Relaxed structures from a DFT study of interstitial O at the coincidence interface of Si-terminated NiSi2(111) with Si-terminated 3C-SiC(111)

They can include metastable forms and reference structures, such as a clean host or a free molecule. Learned potentials proposed many of the starting structures, and made any amorphous part.

A slab (C52Ni36OSi124, net moment 10.7 μB), relaxed in r2SCAN with the first 53 atoms held:
213
Lattice="11.424 0 0 -5.712 9.8935 0 0 0 33.66" pbc="T T F"
Si -5.708 9.89 13.763
Si 3.042 0.821 14.028
Si 6.178 1.5 14.024
Si 9.194 2.215 14.028
Si 0.776 2.957 14.002
Si 3.931 3.791 14.024
Si 7.038 4.592 14.024
Si 4.911 6.846 14.028
Si -3.531 7.741 14.002
Si 2.766 9.078 14.002
Si -1.379 5.365 14.056
Si 1.758 6.009 14.056
Si -0.368 8.403 14.056
C 9.785 0.465 14.499
C 1.231 1.185 14.499
C 6.131 8.232 14.499
C -1.005 3.548 14.603
C 2.133 4.172 14.607
C -3.157 5.958 14.607
C 0.004 6.592 14.64
C 3.144 7.24 14.603
C -2.128 8.987 14.603
C 1.035 9.646 14.607
C 4.431 2.074 14.676
C 7.415 2.792 14.676
C 5.301 5.017 14.676
Si 5.716 3.294 16.214
Si -5.708 9.89 16.165
Si -1.512 3.404 16.433
Si 1.989 3.573 16.428
Si -3.604 6.382 16.428
Si 3.522 6.873 16.433
Si -1.999 9.499 16.433
Si 1.626 9.821 16.428
Si 0.004 6.592 16.542
Ni 3.898 2.085 16.847
Ni 7.672 2.324 16.847
Ni 5.577 5.473 16.847
Ni 0.246 2.234 17.307
Ni -3.891 8.561 17.307
Ni 3.656 8.981 17.307
Ni -1.802 5.4 17.468
Ni 1.938 5.625 17.468
Ni -0.126 8.751 17.468
Si 2.005 0.93 17.752
Si 5.745 1.109 17.826
Si 9.618 1.262 17.752
Si 3.809 4.361 17.826
Si 7.593 4.412 17.826
Si 5.524 7.69 17.752
Si 0.129 4.414 18.026
Si -1.945 7.572 18.026
Si 1.827 7.79 18.026
O -1.421 5.351 4.801
Si -1.313 5.319 6.343
Si 0.002 0.001 6.493
Si 3.078 0.75 6.498
Si 6.142 1.502 6.513
Si 9.263 2.294 6.495
Si 0.868 3.05 6.497
Si 3.939 3.785 6.513
Si 1.737 6.082 6.498
Si 4.829 6.864 6.499
Si -3.506 7.601 6.497
Si -0.428 8.341 6.499
Si 2.637 9.128 6.496
Si 7.056 4.577 6.828
C 9.665 0.505 7.08
C 1.322 1.268 7.076
C 4.395 2.021 7.106
C 7.475 2.795 7.069
C -0.876 3.566 7.086
C 2.197 4.31 7.096
C 5.285 5.065 7.068
C -3.072 5.834 7.109
C -0.007 6.578 7.094
C 3.073 7.346 7.082
C 6.157 8.115 7.078
C -2.185 8.867 7.075
C 0.883 9.632 7.099
Si 9.67 0.5 8.977
Si 1.317 1.272 8.976
Si 4.39 2.021 9.012
Si 7.48 2.783 9.03
Si -0.875 3.557 8.971
Si 2.188 4.31 8.999
Si 5.276 5.074 9.032
Si -3.061 5.843 9.026
Si 0.006 6.588 8.982
Si 3.072 7.348 8.981
Si 6.161 8.117 8.979
Si -2.183 8.875 8.979
Si 0.88 9.624 9.001
C 4.839 0.246 9.61
C 7.91 1.001 9.601
C -0.451 1.784 9.563
C 2.631 2.54 9.606
C 5.715 3.292 9.62
C 8.794 4.059 9.617
C 0.435 4.819 9.613
C 3.517 5.575 9.605
C 6.602 6.345 9.615
C -1.743 7.108 9.613
C 1.323 7.849 9.612
C 4.394 8.604 9.562
C -3.933 9.39 9.56
Si -0.463 1.776 11.445
Si 4.409 8.596 11.447
Si -3.933 9.406 11.446
Si 4.837 0.253 11.515
Si 7.914 0.988 11.509
Si 2.617 2.543 11.507
Si 5.715 3.293 11.527
Si 8.79 4.053 11.52
Si 0.422 4.815 11.515
Si 3.523 5.575 11.517
Si 6.613 6.354 11.514
Si -1.743 7.119 11.52
Si 1.334 7.842 11.515
C -5.708 9.89 11.931
C 3.083 0.789 12.108
C 6.154 1.511 12.125
C 9.202 2.265 12.11
C 0.832 3.031 12.098
C 3.953 3.806 12.125
C 7.04 4.565 12.127
C -1.335 5.341 12.143
C 1.759 6.057 12.14
C 4.861 6.828 12.11
C -3.493 7.656 12.098
C -0.41 8.378 12.142
C 2.673 9.09 12.095
Si 3.834 2.167 19.267
Si 7.634 2.226 19.266
Si 5.682 5.486 19.267
Si 0.052 2.202 19.525
Si -3.821 8.745 19.526
Si 3.782 8.828 19.526
Si -1.874 5.468 19.664
Si 1.916 5.527 19.665
Si -0.031 8.78 19.665
Ni 1.983 1.078 20.2
Ni 5.742 1.159 20.188
Ni 9.5 1.171 20.199
Ni 3.849 4.337 20.189
Ni 7.551 4.386 20.188
Ni 5.661 7.632 20.198
Ni 0.034 4.37 20.397
Ni -1.937 7.675 20.398
Ni 1.911 7.731 20.397
Si -5.71 9.89 20.92
Si 3.843 0.012 21.035
Si 7.625 0.057 21.031
Si 1.952 3.259 21.033
Si 9.491 3.316 21.034
Si 3.805 6.556 21.035
Si 7.562 6.568 21.031
Si 5.713 3.296 21.051
Si 0.002 6.593 21.107
Si 1.945 1.102 22.548
Si 5.728 1.136 22.55
Si 9.504 1.126 22.547
Si 7.583 4.384 22.549
Si 5.703 7.66 22.547
Si 3.843 4.367 22.55
Si 0.015 4.386 22.674
Si -1.91 7.692 22.674
Si 1.915 7.705 22.674
Ni -5.707 9.892 23.247
Ni 3.841 0.019 23.362
Ni 7.615 0.032 23.366
Ni 1.941 3.286 23.367
Ni 5.717 3.296 23.412
Ni 9.495 3.312 23.361
Ni 0.006 6.595 23.416
Ni 3.817 6.56 23.363
Ni 7.596 6.572 23.365
Si 0.001 2.192 24.094
Si -3.807 8.798 24.093
Si 3.818 8.794 24.094
Si 3.821 2.196 24.182
Si 7.617 2.207 24.182
Si -1.915 5.498 24.162
Si 1.914 5.481 24.163
Si 5.71 5.487 24.182
Si 0.014 8.806 24.162
Si 3.826 0.012 25.733
Si 7.612 0.015 25.734
Si 1.928 3.296 25.735
Si 9.507 3.301 25.732
Si 3.816 6.577 25.733
Si 7.61 6.579 25.732
Si -5.708 9.893 25.658
Si 5.716 3.297 25.767
Si 0.005 6.594 25.767
Ni 0.003 2.192 26.367
Ni -1.906 5.495 26.441
Ni 1.912 5.489 26.443
Ni -3.807 8.797 26.366
Ni 0.008 8.799 26.442
Ni 3.818 8.794 26.367
Ni 3.815 2.196 26.471
Ni 7.621 2.2 26.471
Ni 5.715 5.494 26.471
Si 1.895 1.09 27.111
Si 9.537 1.09 27.111
Si 0.002 4.38 27.125
Si -1.913 7.703 27.124
Si 1.923 7.699 27.125
Si 5.717 7.709 27.111
Si 5.718 1.098 27.174
Si 3.812 4.394 27.175
Si 7.619 4.397 27.173

A slab (C52Ni36OSi124, net moment 12.8 μB), relaxed in r2SCAN with the first 53 atoms held:
213
Lattice="11.424 0 0 -5.712 9.8935 0 0 0 33.66" pbc="T T F"
Si -5.708 9.89 13.763
Si 3.042 0.821 14.028
Si 6.178 1.5 14.024
Si 9.194 2.215 14.028
Si 0.776 2.957 14.002
Si 3.931 3.791 14.024
Si 7.038 4.592 14.024
Si 4.911 6.846 14.028
Si -3.531 7.741 14.002
Si 2.766 9.078 14.002
Si -1.379 5.365 14.056
Si 1.758 6.009 14.056
Si -0.368 8.403 14.056
C 9.785 0.465 14.499
C 1.231 1.185 14.499
C 6.131 8.232 14.499
C -1.005 3.548 14.603
C 2.133 4.172 14.607
C -3.157 5.958 14.607
C 0.004 6.592 14.64
C 3.144 7.24 14.603
C -2.128 8.987 14.603
C 1.035 9.646 14.607
C 4.431 2.074 14.676
C 7.415 2.792 14.676
C 5.301 5.017 14.676
Si 5.716 3.294 16.214
Si -5.708 9.89 16.165
Si -1.512 3.404 16.433
Si 1.989 3.573 16.428
Si -3.604 6.382 16.428
Si 3.522 6.873 16.433
Si -1.999 9.499 16.433
Si 1.626 9.821 16.428
Si 0.004 6.592 16.542
Ni 3.898 2.085 16.847
Ni 7.672 2.324 16.847
Ni 5.577 5.473 16.847
Ni 0.246 2.234 17.307
Ni -3.891 8.561 17.307
Ni 3.656 8.981 17.307
Ni -1.802 5.4 17.468
Ni 1.938 5.625 17.468
Ni -0.126 8.751 17.468
Si 2.005 0.93 17.752
Si 5.745 1.109 17.826
Si 9.618 1.262 17.752
Si 3.809 4.361 17.826
Si 7.593 4.412 17.826
Si 5.524 7.69 17.752
Si 0.129 4.414 18.026
Si -1.945 7.572 18.026
Si 1.827 7.79 18.026
Si 3.086 0.76 6.504
Si 6.155 1.518 6.52
Si 9.225 2.283 6.504
Si 0.881 3.048 6.499
Si 3.958 3.801 6.52
Si 7.034 4.562 6.52
Si -1.316 5.331 6.501
Si 1.756 6.079 6.501
Si 4.837 6.839 6.504
Si -3.505 7.604 6.499
Si -0.428 8.366 6.501
Si 2.635 9.124 6.499
Si -5.708 9.89 6.496
C 9.666 0.501 7.077
C 1.322 1.269 7.077
C 4.398 2.026 7.109
C 7.472 2.787 7.109
C -0.879 3.556 7.082
C 2.197 4.31 7.102
C 5.277 5.069 7.109
C -3.07 5.833 7.102
C 0.004 6.592 7.097
C 3.075 7.346 7.082
C 6.159 8.112 7.077
C -2.185 8.875 7.082
C 0.883 9.633 7.102
Si 9.665 0.497 8.979
Si 1.319 1.273 8.979
Si 4.396 2.027 9.013
Si 7.473 2.784 9.013
Si -0.882 3.557 8.985
Si 2.193 4.313 9.006
Si 5.279 5.071 9.013
Si -3.065 5.835 9.006
Si 0.004 6.592 9.003
Si 3.075 7.342 8.985
Si 6.164 8.112 8.979
Si -2.182 8.877 8.985
Si 0.883 9.628 9.006
C 4.84 0.248 9.614
C 7.911 1 9.609
C -0.451 1.783 9.562
C 2.631 2.54 9.609
C 5.716 3.294 9.624
C 8.791 4.059 9.614
C 0.433 4.819 9.614
C 3.516 5.575 9.614
C 6.605 6.342 9.608
C -1.746 7.107 9.614
C 1.325 7.849 9.614
C 4.396 8.602 9.562
C -3.933 9.391 9.562
Si -0.465 1.776 11.446
Si 4.409 8.594 11.446
Si -3.933 9.406 11.446
Si 4.838 0.254 11.517
Si 7.914 0.986 11.508
Si 2.618 2.544 11.508
Si 5.716 3.294 11.522
Si 8.787 4.054 11.517
Si 0.421 4.815 11.52
Si 3.522 5.574 11.517
Si 6.615 6.352 11.508
Si -1.744 7.12 11.519
Si 1.334 7.841 11.519
C -5.708 9.89 11.931
C 3.083 0.789 12.11
C 6.154 1.511 12.127
C 9.202 2.266 12.11
C 0.831 3.031 12.098
C 3.953 3.806 12.128
C 7.04 4.565 12.127
C -1.336 5.341 12.144
C 1.758 6.057 12.144
C 4.864 6.827 12.11
C -3.494 7.656 12.098
C -0.41 8.378 12.144
C 2.674 9.089 12.098
Si 3.835 2.167 19.266
Si 7.635 2.229 19.267
Si 5.682 5.487 19.268
Si 0.056 2.204 19.526
Si -3.822 8.746 19.526
Si 3.782 8.83 19.526
Si -1.873 5.473 19.666
Si 1.916 5.53 19.665
Si -0.032 8.786 19.666
Ni 1.987 1.077 20.2
Ni 5.743 1.162 20.193
Ni 9.504 1.173 20.195
Ni 3.849 4.335 20.184
Ni 7.553 4.391 20.186
Ni 5.66 7.635 20.2
Ni 0.034 4.371 20.397
Ni -1.939 7.683 20.401
Ni 1.909 7.736 20.393
Si 0.005 -0.001 20.923
Si 3.845 0.016 21.049
Si 7.627 0.061 21.031
Si 1.954 3.258 21.033
Si 9.492 3.318 21.035
Si 3.803 6.554 21.025
Si 7.563 6.573 21.034
Si 5.716 3.3 21.052
Si 0 6.596 21.107
Si 9.509 1.13 22.545
Si 3.844 4.367 22.545
Si 7.587 4.389 22.549
Si 1.949 1.103 22.555
Si 5.726 1.139 22.558
Si 5.706 7.663 22.553
Si 0.017 4.39 22.676
Si -1.91 7.699 22.683
Si 1.914 7.712 22.671
Ni 0.012 0.004 23.245
Ni 3.809 6.557 23.337
Ni 3.837 0.02 23.385
Ni 7.622 0.038 23.363
Ni 1.943 3.287 23.364
Ni 5.721 3.305 23.408
Ni 9.499 3.314 23.362
Ni 0.006 6.601 23.412
Ni 7.603 6.577 23.364
Si 0.003 2.192 24.103
Si -3.81 8.797 24.138
Si 3.828 8.791 24.093
Si 3.828 2.205 24.192
Si 7.618 2.213 24.188
Si -1.915 5.503 24.171
Si 1.913 5.483 24.16
Si 5.71 5.502 24.183
Si 0.021 8.812 24.171
Si 0.011 0.002 25.654
Si 7.633 0.025 25.735
Si 1.93 3.292 25.732
Si 9.506 3.304 25.735
Si 3.782 6.562 25.701
Si 7.611 6.594 25.733
Si 3.836 0.025 25.768
Si 5.731 3.319 25.766
Si -0.003 6.607 25.764
Ni -0.001 2.194 26.368
Ni -1.909 5.495 26.442
Ni 1.891 5.484 26.442
Ni -3.782 8.819 26.393
Ni 0.035 8.81 26.444
Ni 3.836 8.774 26.362
Ni 3.835 2.226 26.474
Ni 7.63 2.211 26.477
Ni 5.703 5.529 26.465
Si 9.546 1.077 27.134
Si -0.008 4.38 27.107
Si 1.949 7.696 27.127
Si 1.909 1.135 27.158
Si 5.731 1.111 27.171
Si 3.818 4.429 27.178
Si 7.606 4.417 27.196
Si -1.873 7.7 27.171
Si 5.678 7.694 27.253
O -4.732 8.333 28.287
